Relaxed point defects in Ni8GeSi7 (P-1)

Each is one defect in a periodic cell, named by the atoms that it adds and removes. Nearby atoms may have rearranged, and its site needn't be the most stable one. Unless it was free, the lattice is the bulk crystal's, which may come from another functional.

One interstitial Ne atom (Ge4NeNi32Si28), relaxed in r2SCAN with the lattice free:
65
Lattice="-4.132 3.847 -6.7019 8.2736 -7.7376 -0.027 -7.0731 -7.6364 -0.0198" pbc="T T T"
Ni -8.609 -2.56 -6.063
Ni -4.448 -6.408 -5.97
Si -2.607 -10.518 -5.9
Si -2.241 -7.301 -5.901
Si -6.634 -6.865 -5.91
Si 0.858 -6.661 -5.869
Ni -2.231 -4.994 -5.864
Si 1.265 -3.55 -5.88
Ni 1.289 -1.301 -5.942
Ni -6.44 -1.054 -5.884
Si -2.966 0.361 -5.864
Ni -5.157 1.272 -5.905
Ni -2.975 2.633 -5.935
Si -6.227 -3.245 -5.817
Si -3.255 -2.801 -5.834
Ni -0.989 -2.67 -5.848
Si -7.866 -4.851 -5.662
Ni -6.073 -5.068 -4.268
Ni -1.296 1.048 -4.287
Ni -1.973 -8.894 -4.187
Si 0.255 -8.69 -4.184
Ge -4.243 -8.049 -4.247
Ni -0.742 -6.509 -4.2
Ni 1.56 -5.094 -4.214
Si 3.85 -4.914 -4.151
Si -3.829 -4.812 -4.221
Si -0.689 -4.239 -4.202
Ni 2.869 -2.749 -4.232
Ni -2.589 -1.199 -4.18
Si -0.322 -1.069 -4.228
Ge -4.891 -0.32 -4.152
Ni -4.808 -2.648 -4.146
Ne -0.49 -11.541 -3.828
Si -6.832 -6.588 -2.56
Ni -4.545 -6.337 -2.566
Ge 1.858 -11.13 -2.522
Si -2.644 -10.47 -2.458
Si -2.264 -7.271 -2.511
Si 5.43 -7.316 -2.534
Si 0.852 -6.658 -2.532
Ni 3.107 -6.472 -2.462
Ni -2.242 -4.982 -2.547
Ge 1.299 -3.473 -2.502
Si -3.24 -2.82 -2.492
Ni -1.006 -2.617 -2.54
Ni 1.209 -1.154 -2.532
Ni 1.84 -8.776 -2.445
Ni 5.264 -5.099 -2.27
Ni -0.404 -10.021 -2.199
Si -4.346 -7.962 -1.089
Si -0.083 -11.905 -0.884
Ni 5.658 -8.931 -0.888
Ni -0.75 -6.452 -0.86
Si -3.867 -4.77 -0.879
Si -0.377 -0.97 -0.888
Ni 2.137 -12.772 -0.839
Ni 3.432 -10.355 -0.842
Ni -4.238 -10.272 -0.759
Si 3.458 -8.075 -0.839
Ni 6.954 -6.556 -0.848
Ni 1.475 -5.09 -0.782
Si 3.696 -4.884 -0.77
Si -0.739 -4.175 -0.849
Ni -2.079 -8.798 -0.74
Si 0.264 -8.526 -0.746
